Relaxed surfaces of Th2AlC2 (I4/mmm)

Miller indices refer to the conventional cell with roughly a = 3.8 Å, c = 13.2 Å. A slab's termination, or an adsorbate's site, needn't be the most stable one. Unless it was free, the lattice is the bulk crystal's, which may come from another functional.

A (001) slab with C2Th4 beyond the crystal's formula (Al2C6Th8), relaxed in r2SCAN+rVV10:
16
Lattice="3.8099 0 0 0 7.6199 0 0 0 24.5723" pbc="T T F"
Th 0 3.976 7.858
Th 0 7.454 7.858
C 1.905 5.715 7.99
C 0 0.03 10.153
C 0 3.78 10.153
Th 1.905 1.905 10.461
Th 1.905 5.715 10.478
Al 0 0 12.286
Al 0 3.81 12.286
Th 1.905 1.905 14.095
Th 1.905 5.715 14.111
C 0 3.84 14.419
C 0 7.59 14.419
C 1.905 1.905 16.582
Th 0 0.166 16.714
Th 0 3.644 16.714

A (001) slab with C2Th2 beyond the crystal's formula (AlC4Th4), relaxed in r2SCAN+rVV10:
9
Lattice="3.8099 0 0 0 3.8099 0 0 0 24.5723" pbc="T T F"
Th 0 0 7.783
C 1.905 1.905 7.941
C 0 0 10.207
Th 1.905 1.905 10.349
Al 0 0 12.286
Th 1.905 1.905 14.223
C 0 0 14.366
C 1.905 1.905 16.631
Th 0 0 16.789

A (001) slab with C2Th4 beyond the crystal's formula (AlC4Th6), relaxed in r2SCAN+rVV10:
11
Lattice="3.8099 0 0 0 3.8099 0 0 0 32.18" pbc="T T F"
Th 1.559 1.905 9.276
Th 3.464 0 11.589
C 1.559 1.905 11.576
C 3.464 0 14.004
Th 1.559 1.905 14.177
Al 3.464 0 16.09
Th 1.559 1.905 18.003
C 3.464 0 18.176
Th 3.464 0 20.591
C 1.559 1.905 20.604
Th 1.559 1.905 22.904
